Relaxed structures from a DFT study of Ti on Mo's site beside an adatom of H in free-standing monolayer 2H-MoTe2

They can include metastable forms and reference structures, such as a clean host or a free molecule. Learned potentials proposed many of the starting structures, and made any amorphous part.

A slab (HMo35Te72Ti, net moment 1 μB), relaxed in HSE06:
109
Lattice="21.0747 0 0 -10.5374 18.2512 0 0 0 20" pbc="T T F"
Te -1.758 5.105 8.135
Te 5.237 17.218 8.135
Te 0.005 2.05 8.234
Te 3.512 2.019 8.201
Te 7.024 2.026 8.178
Te 10.533 2.027 8.162
Te 14.05 2.022 8.165
Te 17.577 2.018 8.214
Te 1.76 5.077 8.181
Te 5.265 5.064 8.184
Te 8.779 5.069 8.165
Te 12.294 5.067 8.168
Te 15.809 5.07 8.165
Te -3.516 8.117 8.167
Te 0.001 8.113 8.174
Te 3.513 8.116 8.16
Te 7.024 8.11 8.168
Te 10.535 8.11 8.166
Te 14.046 8.112 8.161
Te 5.263 11.146 8.161
Te -5.271 11.155 8.167
Te -1.761 11.158 8.161
Te 1.751 11.154 8.164
Te 8.782 11.156 8.184
Te 12.292 11.152 8.178
Te -7.035 14.194 8.194
Te -3.524 14.2 8.18
Te -0.008 14.194 8.162
Te 3.51 14.191 8.175
Te 7.017 14.183 8.178
Te 10.542 14.198 8.207
Te -8.765 17.225 8.207
Te -5.277 17.244 8.198
Te -1.76 17.235 8.166
Te 1.749 17.235 8.168
Te 8.761 17.217 8.235
Mo 3.536 0.011 10.011
Mo 7.044 -0.001 9.968
Mo 10.531 0.002 9.952
Mo 5.274 3.033 9.976
Mo 8.785 3.045 9.956
Mo 12.291 3.031 9.95
Mo 1.809 3.083 9.992
Mo 15.788 3.051 9.958
Mo -1.765 3.161 9.975
Mo -3.504 6.085 9.954
Mo -0.02 6.084 9.963
Mo 3.51 6.109 9.962
Mo 7.029 6.084 9.956
Mo 10.535 6.082 9.952
Mo 14.055 6.088 9.95
Mo -1.759 9.136 9.951
Mo 1.762 9.129 9.953
Mo 5.263 9.125 9.954
Mo 8.779 9.119 9.957
Mo 12.292 9.117 9.956
Mo 15.799 9.126 9.952
Mo 14.057 12.149 9.968
Mo -3.512 12.163 9.957
Mo -0.006 12.168 9.951
Mo 3.51 12.156 9.953
Mo 6.999 12.155 9.963
Mo 10.545 12.161 9.977
Mo 8.759 15.138 9.994
Mo -5.272 15.206 9.977
Mo -1.755 15.209 9.957
Mo 1.744 15.204 9.952
Mo 5.26 15.222 9.964
Mo 12.303 15.18 10.011
Ti -10.489 18.218 10.028
Mo 3.514 18.24 9.954
Mo 6.912 18.198 9.976
Te 10.538 2.027 11.742
Te 14.042 2.023 11.742
Te 17.559 2.03 11.724
Te 5.272 5.081 11.744
Te 8.785 5.071 11.744
Te 12.295 5.066 11.732
Te 15.804 5.077 11.742
Te -3.517 8.12 11.735
Te -0.001 8.125 11.737
Te 7.022 8.11 11.742
Te 10.535 8.104 11.743
Te 14.049 8.108 11.742
Te -5.259 11.14 11.749
Te 8.771 11.141 11.745
Te -1.756 11.155 11.744
Te 1.749 11.155 11.74
Te -3.504 14.188 11.749
Te -0.003 14.191 11.744
Te 3.499 14.186 11.737
Te 1.745 17.234 11.736
Te 3.533 2.047 11.788
Te 7.043 2.031 11.754
Te -0.005 2.144 11.765
Te -1.77 5.129 11.791
Te 1.763 5.111 11.763
Te 3.513 8.126 11.751
Te 5.254 11.141 11.751
Te 12.298 11.132 11.754
Te -7 14.149 11.776
Te 6.988 14.161 11.768
Te 10.53 14.166 11.784
Te -5.22 17.235 11.772
Te -1.742 17.232 11.75
Te 5.209 17.216 11.793
Te 8.671 17.176 11.767
H -10.257 18.04 11.847
Te -8.608 17.137 11.865

A slab (HMo35Te72Ti, net moment 1 μB), relaxed in HSE06:
109
Lattice="21.0747 0 0 -10.5374 18.2512 0 0 0 20" pbc="T T F"
Te -6.986 14.17 8.146
Te 3.513 2.038 8.186
Te 7.026 2.027 8.191
Te 10.54 2.03 8.202
Te 14.053 2.022 8.227
Te -0.002 2.06 8.205
Te -1.756 5.08 8.202
Te 1.763 5.075 8.197
Te 5.271 5.075 8.19
Te 8.783 5.071 8.185
Te 12.294 5.066 8.2
Te 15.807 5.063 8.221
Te -3.51 8.109 8.193
Te 0.003 8.112 8.192
Te 3.515 8.116 8.181
Te 7.025 8.112 8.185
Te 10.536 8.116 8.198
Te 14.05 8.107 8.187
Te -5.263 11.146 8.194
Te -1.751 11.15 8.18
Te 1.755 11.15 8.184
Te 5.268 11.151 8.206
Te 8.773 11.161 8.198
Te 12.296 11.157 8.19
Te -3.503 14.193 8.189
Te 0.004 14.193 8.196
Te 3.506 14.19 8.212
Te 6.987 14.18 8.185
Te -8.746 17.22 8.221
Te -5.253 17.234 8.19
Te -1.749 17.235 8.177
Te 1.746 17.236 8.201
Te 17.568 2.016 8.287
Te 10.535 14.222 8.258
Te 5.254 17.231 8.281
Te 8.736 17.236 8.298
Mo 3.572 0.032 9.982
Ti 0.036 0.057 10.022
Mo 5.268 3.046 9.975
Mo 8.779 3.049 9.977
Mo 12.292 3.044 9.997
Mo -1.756 3.1 10.025
Mo 1.795 3.066 9.994
Mo 15.79 3.052 10.03
Mo -3.506 6.1 9.995
Mo 0.003 6.093 9.985
Mo 3.518 6.104 9.976
Mo 7.033 6.088 9.974
Mo 10.534 6.082 9.979
Mo 14.041 6.094 9.988
Mo -1.755 9.133 9.976
Mo 1.763 9.13 9.975
Mo 5.268 9.115 9.978
Mo 8.77 9.132 9.979
Mo 12.305 9.131 9.977
Mo 15.805 9.116 9.978
Mo 10.54 12.143 9.987
Mo -7.018 12.178 9.977
Mo -3.498 12.162 9.973
Mo 0 12.158 9.976
Mo 3.496 12.155 9.986
Mo 7.02 12.177 9.999
Mo 8.671 15.137 10.03
Mo -8.653 15.151 9.99
Mo -5.273 15.187 9.975
Mo -1.751 15.216 9.975
Mo 1.748 15.21 9.993
Mo 5.258 15.164 10.026
Mo -3.489 18.239 9.973
Mo -0.013 18.243 9.984
Mo 3.459 18.246 10.024
Mo 17.502 0 10.126
Te 10.57 14.189 11.747
Te 3.53 2.039 11.78
Te 7.025 2.026 11.757
Te 10.521 2.029 11.768
Te 14.02 2.037 11.808
Te 0.03 2.081 11.827
Te 17.575 2.167 11.823
Te -1.741 5.124 11.8
Te 1.773 5.089 11.771
Te 5.273 5.076 11.759
Te 8.778 5.072 11.767
Te 12.283 5.08 11.775
Te 15.794 5.109 11.787
Te -3.509 8.129 11.773
Te 0.006 8.124 11.763
Te 3.513 8.115 11.77
Te 7.024 8.107 11.767
Te 10.537 8.116 11.757
Te 14.048 8.12 11.773
Te -5.259 11.149 11.756
Te 1.745 11.141 11.772
Te 5.259 11.134 11.767
Te 8.781 11.145 11.777
Te 12.306 11.15 11.769
Te -1.754 11.153 11.768
Te -6.969 14.163 11.814
Te -3.503 14.191 11.757
Te -0.013 14.184 11.766
Te 3.472 14.155 11.79
Te -8.701 17.211 11.774
Te -5.243 17.231 11.762
Te -1.762 17.232 11.775
Te 1.697 17.226 11.797
Te 5.109 17.153 11.824
Te 8.884 17.165 11.815
H 6.991 18.193 11.848
Te 6.983 14.144 11.854

A slab (HMo35Te72Ti, charge -1), relaxed in r2SCAN+rVV10:
109
Lattice="21.2375 0 0 -10.6187 18.3922 0 0 0 20" pbc="T T F"
Te 3.526 2.038 8.207
Te 7.073 2.042 8.182
Te 10.617 2.043 8.174
Te 14.162 2.042 8.181
Te 17.709 2.039 8.206
Te -0.001 2.061 8.223
Te -1.772 5.121 8.181
Te 1.77 5.121 8.181
Te 5.303 5.107 8.184
Te 8.846 5.11 8.175
Te 12.389 5.11 8.174
Te 15.932 5.108 8.183
Te -3.539 8.181 8.171
Te -0.001 8.178 8.179
Te 3.537 8.181 8.172
Te 7.077 8.177 8.177
Te 10.617 8.179 8.178
Te 14.158 8.177 8.176
Te -5.306 11.24 8.175
Te -1.769 11.242 8.171
Te 1.767 11.243 8.171
Te 5.304 11.24 8.175
Te 8.849 11.248 8.19
Te 12.386 11.249 8.19
Te -7.073 14.298 8.186
Te -3.54 14.306 8.181
Te -0.001 14.305 8.171
Te 3.539 14.306 8.182
Te 7.071 14.298 8.186
Te 10.617 14.324 8.225
Te -8.833 17.357 8.222
Te -5.305 17.369 8.186
Te -1.768 17.368 8.17
Te 1.766 17.368 8.171
Te 5.303 17.369 8.187
Te 8.831 17.357 8.223
Mo 3.588 -0.002 10.004
Mo 17.647 -0.001 10.004
Mo -1.795 3.115 9.996
Mo 1.792 3.115 9.996
Mo 5.311 3.066 9.981
Mo 8.849 3.066 9.968
Mo 12.386 3.066 9.968
Mo 15.924 3.066 9.981
Mo -0.001 6.144 9.978
Mo 7.079 6.134 9.969
Mo 10.617 6.131 9.968
Mo 14.156 6.134 9.969
Mo -3.539 6.152 9.973
Mo 3.537 6.152 9.974
Mo -5.305 9.198 9.969
Mo -1.772 9.205 9.968
Mo 1.77 9.205 9.968
Mo 5.303 9.198 9.969
Mo 8.846 9.196 9.973
Mo 12.39 9.196 9.972
Mo -7.062 12.252 9.979
Mo -3.534 12.258 9.969
Mo -0.001 12.263 9.966
Mo 3.532 12.258 9.97
Mo 7.06 12.252 9.98
Mo 10.617 12.26 9.992
Mo -8.808 15.284 10.011
Mo -5.302 15.32 9.982
Mo -1.764 15.327 9.968
Mo 1.762 15.327 9.968
Mo 5.3 15.32 9.983
Mo 8.806 15.284 10.012
Mo -3.522 18.385 9.974
Mo -0.001 18.388 9.966
Mo 3.52 18.385 9.974
Ti 10.617 18.376 10.028
Te 7.086 2.043 11.765
Te 10.618 2.043 11.759
Te 14.149 2.044 11.765
Te -0.002 2.134 11.79
Te 3.545 2.056 11.783
Te 17.689 2.057 11.783
Te -1.779 5.146 11.783
Te 1.777 5.146 11.783
Te 5.308 5.117 11.764
Te 8.848 5.11 11.761
Te 12.387 5.11 11.76
Te 15.927 5.118 11.763
Te -3.539 8.186 11.767
Te -0.001 8.189 11.764
Te 3.537 8.186 11.768
Te 7.075 8.175 11.763
Te 10.618 8.173 11.763
Te 14.16 8.175 11.762
Te -5.296 11.231 11.769
Te -1.766 11.243 11.764
Te 1.764 11.243 11.764
Te 5.294 11.231 11.769
Te 8.841 11.234 11.772
Te 12.395 11.234 11.771
Te -7.043 14.27 11.795
Te -3.526 14.299 11.765
Te -0.001 14.302 11.763
Te 3.524 14.299 11.766
Te 7.042 14.27 11.796
Te 10.618 14.299 11.79
Te -8.717 17.302 11.826
Te 8.714 17.302 11.827
Te -5.266 17.363 11.785
Te -1.759 17.366 11.766
Te 1.756 17.367 11.766
Te 5.264 17.364 11.786
H 10.619 18.058 11.83

A slab (HMo35Te72Ti, charge -1), relaxed in r2SCAN+rVV10:
109
Lattice="21.2375 0 0 -10.6187 18.3922 0 0 0 20" pbc="T T F"
Te 3.53 2.043 8.179
Te 7.076 2.041 8.167
Te 10.622 2.043 8.178
Te 14.167 2.036 8.203
Te -0.002 2.074 8.204
Te -1.767 5.131 8.176
Te 1.773 5.125 8.17
Te 5.304 5.112 8.17
Te 8.847 5.11 8.169
Te 12.392 5.104 8.184
Te 15.937 5.098 8.202
Te -3.537 8.176 8.176
Te 0.003 8.181 8.173
Te 3.541 8.183 8.165
Te 7.077 8.178 8.173
Te 10.616 8.178 8.177
Te 14.16 8.172 8.175
Te -5.305 11.235 8.168
Te -1.766 11.239 8.164
Te 1.77 11.24 8.168
Te 5.309 11.242 8.184
Te 8.84 11.248 8.189
Te 12.387 11.245 8.18
Te -7.07 14.295 8.166
Te -3.536 14.3 8.167
Te 0.003 14.301 8.172
Te 3.536 14.297 8.191
Te 7.067 14.304 8.207
Te 10.61 14.319 8.214
Te -8.833 17.356 8.189
Te -5.3 17.364 8.159
Te -1.768 17.365 8.16
Te 1.765 17.366 8.185
Te 17.72 2.017 8.281
Te 5.3 17.36 8.255
Te 8.818 17.366 8.26
Ti 0.029 0.013 10.01
Mo 3.596 0 9.968
Mo -1.756 3.148 10.009
Mo 1.799 3.116 9.98
Mo 5.311 3.068 9.96
Mo 8.846 3.065 9.961
Mo 12.388 3.061 9.982
Mo 15.912 3.07 10.014
Mo -3.528 6.15 9.983
Mo 0.003 6.149 9.973
Mo 7.077 6.134 9.962
Mo 10.615 6.13 9.967
Mo 14.157 6.136 9.976
Mo 3.539 6.153 9.964
Mo -5.306 9.197 9.967
Mo -1.767 9.206 9.965
Mo 1.774 9.203 9.964
Mo 5.304 9.196 9.969
Mo 8.843 9.196 9.971
Mo 12.392 9.194 9.968
Mo -7.061 12.256 9.967
Mo -3.531 12.256 9.96
Mo -0.001 12.257 9.963
Mo 3.527 12.25 9.976
Mo 7.063 12.257 9.993
Mo 10.618 12.25 9.981
Mo -8.806 15.283 9.983
Mo -5.299 15.32 9.962
Mo -1.766 15.325 9.96
Mo 1.761 15.318 9.978
Mo 5.284 15.29 10.015
Mo 8.816 15.276 10.025
Mo -3.527 18.38 9.957
Mo -0.014 18.385 9.967
Mo 3.496 18.39 10.008
Mo 7.031 18.354 10.109
Te 7.075 2.038 11.749
Te 3.548 2.044 11.757
Te 10.602 2.042 11.76
Te 0.029 2.095 11.799
Te 14.135 2.05 11.799
Te 17.721 2.145 11.796
Te 1.783 5.137 11.772
Te 5.306 5.11 11.752
Te 8.842 5.107 11.756
Te 12.381 5.115 11.765
Te 15.926 5.139 11.779
Te -1.754 5.169 11.799
Te -3.536 8.194 11.767
Te 0.005 8.191 11.76
Te 3.538 8.18 11.764
Te 7.075 8.17 11.76
Te 10.618 8.174 11.759
Te 14.159 8.182 11.764
Te -5.299 11.239 11.761
Te -1.769 11.242 11.761
Te 1.758 11.232 11.765
Te 5.296 11.224 11.773
Te 8.848 11.23 11.773
Te 12.4 11.236 11.762
Te -7.049 14.289 11.775
Te -3.534 14.3 11.753
Te -0.015 14.295 11.761
Te 3.5 14.266 11.789
Te 7.06 14.272 11.819
Te 10.648 14.282 11.78
Te 5.156 17.292 11.823
Te 8.99 17.293 11.841
Te -8.781 17.351 11.785
Te -5.286 17.363 11.763
Te -1.78 17.363 11.76
Te 1.715 17.357 11.782
H 7.141 18.194 11.832

A slab (HMo35Te72Ti, charge -1), relaxed in r2SCAN+rVV10:
109
Lattice="21.2375 0 0 -10.6187 18.3922 0 0 0 20" pbc="T T F"
Te 3.525 2.035 7.54
Te 7.074 2.038 7.514
Te 10.615 2.041 7.513
Te 14.158 2.036 7.539
Te 0.006 2.097 7.497
Te 17.692 2.061 7.513
Te -1.774 5.125 7.525
Te 1.774 5.135 7.5
Te 5.302 5.107 7.514
Te 8.844 5.106 7.521
Te 12.385 5.106 7.516
Te 15.926 5.115 7.519
Te -3.539 8.182 7.51
Te -0.001 8.183 7.513
Te 3.537 8.182 7.515
Te 7.075 8.172 7.514
Te 10.615 8.172 7.516
Te 14.159 8.174 7.523
Te -5.302 11.236 7.51
Te -1.767 11.241 7.517
Te 1.767 11.242 7.509
Te 5.299 11.231 7.508
Te 8.843 11.242 7.54
Te 12.392 11.234 7.52
Te -7.067 14.293 7.526
Te -3.533 14.3 7.514
Te 0.001 14.301 7.509
Te 3.542 14.306 7.537
Te 7.06 14.28 7.491
Te 10.631 14.29 7.513
Te -8.8 17.348 7.498
Te -5.285 17.36 7.501
Te -1.764 17.363 7.515
Te 1.757 17.366 7.508
Te 5.278 17.366 7.491
Te 8.847 17.369 7.627
Mo 17.547 0.048 9.322
Ti 0.153 0.088 9.312
Mo 1.77 3.134 9.312
Mo 5.315 3.068 9.308
Mo 8.846 3.056 9.308
Mo 12.374 3.066 9.312
Mo 15.937 3.079 9.318
Mo 19.438 3.092 9.317
Mo 0.011 6.148 9.31
Mo 3.536 6.146 9.307
Mo 7.07 6.132 9.308
Mo 10.619 6.13 9.31
Mo 14.153 6.127 9.312
Mo -3.549 6.155 9.312
Mo -5.3 9.201 9.311
Mo -1.771 9.199 9.309
Mo 1.765 9.208 9.308
Mo 5.308 9.199 9.309
Mo 8.843 9.182 9.312
Mo 12.383 9.193 9.312
Mo -7.062 12.241 9.313
Mo 3.537 12.242 9.31
Mo -3.537 12.258 9.309
Mo 0.006 12.265 9.308
Mo 7.037 12.262 9.316
Mo 10.635 12.262 9.319
Mo 8.815 15.171 9.323
Mo -5.288 15.328 9.311
Mo -1.761 15.317 9.308
Mo 1.752 15.333 9.31
Mo 5.332 15.34 9.313
Mo 12.397 15.287 9.318
Mo -7.019 18.358 9.312
Mo -3.528 18.381 9.308
Mo 0.002 18.389 9.309
Mo 3.519 18.355 9.316
Te 8.841 17.365 10.85
Te 3.53 2.038 11.081
Te 7.074 2.038 11.101
Te 10.611 2.04 11.106
Te 14.151 2.038 11.092
Te 0.013 2.11 11.133
Te 17.691 2.075 11.125
Te -1.772 5.132 11.101
Te 1.776 5.14 11.119
Te 5.302 5.108 11.101
Te 8.842 5.105 11.096
Te 12.383 5.108 11.106
Te 15.924 5.122 11.109
Te -3.537 8.185 11.111
Te 0 8.184 11.104
Te 3.535 8.181 11.101
Te 7.072 8.169 11.106
Te 10.615 8.17 11.107
Te 14.16 8.175 11.099
Te -5.299 11.236 11.111
Te -1.766 11.242 11.1
Te 1.765 11.241 11.109
Te 5.293 11.224 11.115
Te 8.841 11.235 11.092
Te 12.398 11.229 11.109
Te -7.06 14.291 11.102
Te -3.53 14.299 11.105
Te -0.001 14.3 11.109
Te 3.537 14.303 11.086
Te 7.046 14.268 11.141
Te 10.642 14.283 11.126
Te -8.785 17.348 11.133
Te -5.279 17.36 11.119
Te -1.766 17.363 11.101
Te 1.749 17.363 11.115
Te 5.261 17.36 11.141
H 8.566 17.206 12.509

A slab (HMo35Te72Ti, charge -1), relaxed in HSE06:
109
Lattice="21.0747 0 0 -10.5374 18.2512 0 0 0 20" pbc="T T F"
Te 3.506 2.027 8.186
Te 7.024 2.025 8.176
Te 10.541 2.027 8.185
Te 14.058 2.02 8.209
Te -0.001 2.061 8.212
Te -1.753 5.092 8.18
Te 1.761 5.085 8.176
Te 5.266 5.072 8.176
Te 8.78 5.07 8.174
Te 12.297 5.064 8.188
Te 15.815 5.059 8.206
Te -3.509 8.113 8.18
Te 0.004 8.118 8.177
Te 3.515 8.12 8.169
Te 7.024 8.114 8.176
Te 10.536 8.113 8.179
Te 14.053 8.109 8.177
Te -5.262 11.15 8.172
Te -1.752 11.154 8.169
Te 1.756 11.154 8.173
Te 5.268 11.155 8.187
Te 8.774 11.16 8.19
Te 12.295 11.157 8.183
Te -7.014 14.186 8.17
Te -3.508 14.192 8.174
Te 0.004 14.193 8.179
Te 3.51 14.188 8.195
Te 7.013 14.194 8.21
Te 10.532 14.206 8.215
Te -8.763 17.222 8.196
Te -5.258 17.231 8.168
Te -1.754 17.232 8.167
Te 1.751 17.233 8.193
Te 17.581 2.003 8.286
Te 5.26 17.228 8.261
Te 8.748 17.232 8.268
Ti 0.028 0.012 10.008
Mo 3.572 0.004 9.969
Mo 5.272 3.044 9.961
Mo 8.781 3.043 9.961
Mo 12.294 3.038 9.98
Mo 15.789 3.047 10.012
Mo -1.748 3.127 10.007
Mo 1.792 3.092 9.979
Mo -3.5 6.103 9.979
Mo 0.003 6.102 9.97
Mo 3.514 6.107 9.961
Mo 7.026 6.086 9.96
Mo 10.534 6.083 9.963
Mo 14.05 6.091 9.972
Mo -5.265 9.127 9.963
Mo -1.753 9.136 9.962
Mo 1.761 9.133 9.961
Mo 5.265 9.125 9.964
Mo 8.777 9.124 9.965
Mo 12.299 9.122 9.962
Mo -7.005 12.161 9.963
Mo -3.503 12.161 9.958
Mo 0 12.163 9.961
Mo 3.5 12.156 9.973
Mo 7.01 12.16 9.987
Mo 10.538 12.154 9.975
Mo -8.739 15.16 9.981
Mo -5.259 15.202 9.961
Mo -1.751 15.208 9.96
Mo 1.749 15.201 9.978
Mo 5.243 15.173 10.012
Mo 8.753 15.151 10.02
Mo -3.498 18.238 9.958
Mo -0.013 18.244 9.968
Mo 3.469 18.249 10.008
Mo 6.972 18.22 10.109
Te 7.023 2.023 11.742
Te 5.268 5.073 11.743
Te 8.776 5.07 11.747
Te 0.006 8.128 11.749
Te 7.023 8.108 11.749
Te 10.538 8.112 11.747
Te 12.307 11.147 11.749
Te -3.507 14.19 11.744
Te 3.523 2.029 11.751
Te 10.523 2.027 11.752
Te 14.025 2.036 11.791
Te 0.029 2.083 11.789
Te 17.585 2.135 11.787
Te -1.74 5.131 11.79
Te 1.77 5.099 11.762
Te 12.287 5.077 11.754
Te 15.803 5.102 11.769
Te -3.508 8.132 11.756
Te 3.513 8.118 11.753
Te 14.051 8.12 11.753
Te 1.746 11.145 11.755
Te 5.257 11.137 11.761
Te 8.782 11.142 11.76
Te -5.257 11.151 11.75
Te -1.755 11.156 11.751
Te -6.995 14.177 11.766
Te -0.013 14.185 11.753
Te 3.475 14.155 11.779
Te 7.008 14.159 11.806
Te 10.568 14.168 11.769
Te -8.712 17.214 11.776
Te -5.245 17.229 11.756
Te -1.765 17.229 11.754
Te 1.702 17.224 11.774
Te 5.115 17.158 11.813
Te 8.917 17.156 11.829
H 7.084 18.075 11.833

A slab (HMo35Te72Ti, charge -2, net moment 1 μB), relaxed in r2SCAN+rVV10:
109
Lattice="21.2375 0 0 -10.6187 18.3922 0 0 0 20" pbc="T T F"
Te 3.525 2.039 8.184
Te 7.077 2.039 8.169
Te 10.626 2.041 8.184
Te 14.175 2.033 8.209
Te -0.002 2.074 8.208
Te 1.768 5.132 8.167
Te 5.304 5.11 8.171
Te 8.85 5.108 8.169
Te 12.399 5.102 8.19
Te 15.946 5.094 8.205
Te -1.765 5.158 8.155
Te -3.539 8.182 8.175
Te 0.003 8.192 8.168
Te 3.542 8.183 8.161
Te 7.08 8.176 8.172
Te 10.619 8.176 8.178
Te 14.162 8.172 8.175
Te -5.305 11.238 8.166
Te -1.77 11.243 8.158
Te 1.763 11.24 8.162
Te 5.307 11.24 8.187
Te 8.843 11.25 8.189
Te 12.388 11.248 8.181
Te -7.062 14.291 8.158
Te -3.535 14.3 8.165
Te -0.004 14.3 8.17
Te 3.524 14.289 8.188
Te 7.057 14.297 8.203
Te 10.604 14.331 8.234
Te -8.831 17.35 8.191
Te -5.297 17.359 8.158
Te -1.769 17.365 8.158
Te 1.761 17.363 8.191
Te 17.738 2.003 8.324
Te 5.29 17.347 8.274
Te 8.803 17.367 8.28
Ti 0.04 0.003 10.014
Mo 14.098 -0.002 10.015
Mo 1.795 3.128 9.976
Mo 5.311 3.065 9.959
Mo 8.847 3.066 9.962
Mo 12.395 3.057 9.985
Mo 15.904 3.079 10.022
Mo -1.723 3.217 10.008
Mo 7.081 6.131 9.96
Mo 10.616 6.129 9.967
Mo 14.167 6.14 9.977
Mo -3.521 6.159 9.981
Mo 0 6.166 9.968
Mo 3.536 6.156 9.96
Mo -5.306 9.204 9.964
Mo -1.769 9.216 9.96
Mo 1.776 9.208 9.958
Mo 5.305 9.19 9.965
Mo 8.846 9.196 9.969
Mo 12.395 9.195 9.966
Mo 3.515 12.244 9.972
Mo 10.62 12.247 9.982
Mo -7.057 12.26 9.965
Mo -3.531 12.256 9.957
Mo -0.008 12.255 9.959
Mo 7.065 12.256 9.992
Mo -8.778 15.279 9.984
Mo -5.298 15.314 9.96
Mo -1.768 15.325 9.958
Mo 1.749 15.308 9.978
Mo 5.269 15.254 10.017
Mo 8.786 15.268 10.034
Mo -7.018 18.379 9.967
Mo -3.527 18.376 9.956
Mo -0.021 18.38 9.969
Mo 7.008 18.321 10.149
Te 3.542 2.041 11.748
Te 7.074 2.036 11.746
Te 5.304 5.109 11.746
Te -3.533 14.298 11.75
Te 10.604 2.04 11.758
Te 14.14 2.048 11.807
Te 0.032 2.096 11.795
Te 17.752 2.154 11.779
Te 1.779 5.145 11.767
Te 8.844 5.107 11.755
Te 12.387 5.115 11.761
Te 15.935 5.143 11.782
Te -1.748 5.201 11.815
Te -3.535 8.203 11.762
Te 0.006 8.203 11.754
Te 3.537 8.181 11.759
Te 7.077 8.168 11.755
Te 10.62 8.175 11.755
Te 14.162 8.185 11.762
Te -5.298 11.241 11.758
Te -1.772 11.245 11.759
Te 1.75 11.229 11.762
Te 5.293 11.22 11.764
Te 8.85 11.23 11.771
Te 12.403 11.238 11.759
Te 3.483 14.25 11.79
Te -7.039 14.284 11.781
Te -0.023 14.289 11.76
Te 7.047 14.26 11.828
Te 10.647 14.291 11.767
Te -8.777 17.344 11.783
Te 1.704 17.35 11.782
Te 5.124 17.26 11.827
Te 8.983 17.298 11.845
Te -5.284 17.358 11.762
Te -1.784 17.361 11.761
H 7.05 18.224 11.842

A slab (HMo35Te72Ti, charge -2, net moment 1 μB), relaxed in r2SCAN+rVV10:
109
Lattice="21.2375 0 0 -10.6187 18.3922 0 0 0 20" pbc="T T F"
Te -0.009 2.091 7.533
Te 17.681 2.117 7.5
Te 1.769 5.137 7.533
Te -3.534 8.19 7.545
Te -0.002 8.186 7.548
Te -5.293 11.236 7.545
Te 1.764 11.238 7.549
Te -3.53 14.298 7.548
Te -0.004 14.301 7.549
Te 3.511 14.288 7.544
Te 10.672 14.254 7.502
Te -8.812 17.339 7.532
Te -5.285 17.356 7.534
Te 3.509 2.026 7.591
Te 7.07 2.036 7.553
Te 10.618 2.04 7.554
Te 14.168 2.049 7.581
Te -1.773 5.132 7.572
Te 5.298 5.104 7.553
Te 8.842 5.104 7.562
Te 12.387 5.11 7.554
Te 15.924 5.14 7.551
Te 3.536 8.18 7.555
Te 7.076 8.175 7.554
Te 10.619 8.171 7.554
Te 14.167 8.179 7.559
Te -1.766 11.242 7.554
Te 5.301 11.236 7.552
Te 8.859 11.244 7.58
Te 12.412 11.22 7.551
Te -7.061 14.291 7.572
Te 7.052 14.287 7.553
Te -1.766 17.364 7.556
Te 1.763 17.365 7.551
Te 5.283 17.355 7.555
Te 8.805 17.346 7.689
Ti 0.15 0.086 9.342
Mo 1.747 3.144 9.348
Mo 5.31 3.066 9.346
Mo 8.844 3.053 9.346
Mo 12.377 3.074 9.349
Mo 3.531 6.14 9.346
Mo 7.066 6.132 9.346
Mo 10.62 6.131 9.347
Mo 14.153 6.14 9.349
Mo -3.553 6.172 9.349
Mo 0.02 6.159 9.348
Mo -5.291 9.207 9.348
Mo -1.769 9.201 9.347
Mo 1.761 9.205 9.346
Mo 5.305 9.197 9.347
Mo 8.85 9.18 9.349
Mo 12.394 9.187 9.349
Mo -7.051 12.229 9.349
Mo -3.535 12.259 9.347
Mo 0.001 12.261 9.346
Mo 3.522 12.253 9.348
Mo -5.275 15.329 9.347
Mo -1.767 15.315 9.346
Mo 1.755 15.317 9.348
Mo 5.25 15.289 9.349
Mo -7.022 18.333 9.348
Mo -3.535 18.38 9.346
Mo 0 18.388 9.347
Mo 17.523 0.186 9.355
Mo 15.953 3.116 9.353
Mo 19.414 3.087 9.351
Mo 7.05 12.249 9.352
Mo 10.674 12.257 9.353
Mo 8.918 15.083 9.355
Mo 12.381 15.27 9.351
Mo 3.514 18.373 9.352
Te 8.798 17.341 10.818
Te 3.512 2.028 11.104
Te 7.07 2.036 11.138
Te 10.615 2.04 11.14
Te 14.163 2.052 11.122
Te -1.771 5.136 11.127
Te 5.298 5.104 11.138
Te 8.841 5.104 11.131
Te 12.385 5.111 11.142
Te 15.922 5.145 11.149
Te -0.001 8.188 11.145
Te 3.535 8.18 11.136
Te 7.074 8.172 11.14
Te 10.619 8.17 11.142
Te 14.168 8.18 11.138
Te -1.766 11.242 11.139
Te 1.762 11.237 11.144
Te 5.296 11.231 11.146
Te 8.858 11.239 11.122
Te 12.416 11.217 11.149
Te -7.057 14.291 11.126
Te -3.529 14.298 11.145
Te -0.006 14.3 11.144
Te -1.767 17.364 11.137
Te 1.756 17.363 11.146
Te 5.268 17.352 11.148
Te -0.004 2.096 11.164
Te 17.681 2.127 11.205
Te 1.771 5.14 11.161
Te -3.533 8.192 11.151
Te -5.291 11.237 11.151
Te 10.681 14.249 11.203
Te 3.508 14.286 11.153
Te 7.043 14.275 11.15
Te -8.805 17.34 11.164
Te -5.282 17.356 11.16
H 8.604 17.229 12.5
